Relaxed structures: Pnnm CuSe2(010) on P42/mnm TaO2(100)

3 cells of CuSe2(010) on 4 of TaO2(100), with [100] along [010]; the film is strained by +1.8% and −1.2% in the plane and −0.1% along its normal. The learned potential PET-MAD placed the film on the substrate, for up to three pairs of terminations. DFT then relaxed up to 6 Å on each side of the interface, with the rest of the substrate held and the rest of the film rigid, and the same atoms of each slab alone.

The strained slab of Pnnm CuSe2(010) alone (12 Cu and 24 Se atoms), relaxed in r2SCAN+rVV10:
36
Lattice="0 4.948 0 -11.4136 0 0 0 0 24" pbc="T T F"
Se -11.398 2.084 6.574
Se -7.593 2.086 6.574
Se -3.788 2.084 6.574
Cu -9.496 0.738 7.468
Cu -5.691 0.738 7.468
Cu -1.886 0.737 7.468
Se -11.397 4.09 7.819
Se -7.593 4.092 7.819
Se -3.789 4.091 7.82
Se -9.493 1.677 9.759
Se -5.689 1.677 9.759
Se -1.884 1.677 9.759
Cu -11.396 3.197 10.446
Cu -7.591 3.197 10.447
Cu -3.787 3.196 10.448
Se -9.493 4.719 11.116
Se -5.689 4.718 11.116
Se -1.884 4.718 11.116
Se -11.392 2.241 12.857
Se -7.588 2.241 12.857
Se -3.783 2.241 12.857
Cu -9.493 0.724 13.587
Cu -5.689 0.724 13.587
Cu -1.884 0.724 13.587
Se -11.394 4.147 14.216
Se -7.59 4.147 14.216
Se -3.785 4.147 14.216
Se -9.492 1.589 16.127
Se -5.688 1.589 16.127
Se -1.883 1.589 16.127
Cu -11.397 3.226 16.492
Cu -7.593 3.226 16.492
Cu -3.788 3.226 16.492
Se -9.496 4.558 17.397
Se -5.691 4.558 17.397
Se -1.887 4.558 17.397
